Relaxed surfaces of InSb (F-43m)

Miller indices refer to the conventional cell with roughly a = 6.5 Å. A slab's termination, or an adsorbate's site, needn't be the most stable one. Unless it was free, the lattice is the bulk crystal's, which may come from another functional.

A (110) slab (7 In and 7 Sb atoms), relaxed in r2SCAN:
14
Lattice="4.6359 0 0 0 6.5561 0 0 0 28.2476" pbc="T T F"
Sb 2.318 1.76 6.893
In 0 0.39 7.722
In 2.318 3.147 9.384
Sb 0 4.796 9.527
Sb 2.318 1.565 11.777
In 0 6.472 11.831
In 2.318 3.176 14.124
Sb 0 4.816 14.124
In 0 6.472 16.416
Sb 2.318 1.565 16.471
Sb 0 4.796 18.721
In 2.318 3.147 18.864
In 0 0.39 20.526
Sb 2.318 1.76 21.355

A (311) slab (16 In and 16 Sb atoms), relaxed in r2SCAN with the first 12 atoms held:
32
Lattice="8.0296 0 0 2.6765 8.877 0 0 0 28.6714" pbc="T T F"
Sb 6.691 2.825 11.618
Sb 8.03 7.263 11.618
In 5.353 0.807 13.1
In 6.691 5.246 13.1
Sb 2.677 1.614 13.594
Sb 4.015 6.053 13.594
In 2.677 4.035 15.077
In 4.015 8.474 15.077
Sb 6.691 0.404 15.571
Sb 8.03 4.842 15.571
In 6.691 2.825 17.054
In 8.03 7.263 17.054
Sb 5.11 0.861 7.39
Sb 6.415 5.328 7.398
In 8.613 3.71 7.845
In 7.828 0.959 7.897
In 5.341 3.212 9.034
In 6.871 7.611 9.012
Sb 2.7 4.063 9.691
Sb 4.141 8.429 9.688
In 1.36 2.009 11.134
In 2.664 6.496 11.117
Sb 5.364 8.121 17.502
Sb 4.001 3.599 17.676
In 4.324 6.058 19.095
In 2.73 1.504 19.209
Sb 9.591 6.809 19.439
Sb 7.979 2.432 19.631
In 6.171 0.41 20.507
In 7.642 5.117 20.516
Sb 3.653 0.398 21.721
Sb 5.516 6.494 21.692

A (100) slab (10 In and 10 Sb atoms), relaxed in r2SCAN:
20
Lattice="6.5561 0 0 0 6.5561 0 0 0 30.7303" pbc="T T F"
In 0 0 8.568
Sb 1.904 1.903 8.693
Sb 4.652 4.653 8.693
In 3.278 0 10.43
In 0 3.278 10.426
Sb 4.931 1.629 12.09
Sb 1.626 4.927 12.09
In 0 0 13.745
In 3.278 3.278 13.707
Sb 1.652 1.639 15.365
Sb 4.904 4.917 15.365
In 3.278 0 17.023
In 0 3.278 16.985
Sb 4.931 1.649 18.64
Sb 1.626 4.907 18.64
In 0 0 20.304
In 3.278 3.278 20.3
Sb 1.904 1.375 22.037
Sb 4.652 5.181 22.037
In 0 3.278 22.162

A (331) slab (10 In and 10 Sb atoms), relaxed in r2SCAN with the first 8 atoms held:
20
Lattice="4.6359 0 0 2.3179 10.1036 0 0 0 28.2527" pbc="T T F"
Sb 2.318 2.659 11.682
In 4.636 1.064 12.058
Sb 4.636 6.381 13.186
In 2.318 4.786 13.562
Sb 0 0 14.69
In 4.636 8.508 15.066
Sb 2.318 3.722 16.194
In 4.636 2.127 16.57
Sb 2.318 1.76 6.979
In 4.636 0.637 8.076
Sb 4.636 5.386 8.413
In 2.318 3.822 8.993
Sb 2.318 8.97 10.284
In 4.636 7.306 10.422
Sb 4.636 7.305 17.688
In 2.318 5.725 18.207
In 4.636 9.626 19.196
Sb 4.636 1.093 19.321
In 4.636 3.617 20.573
Sb 2.318 5.121 21.021
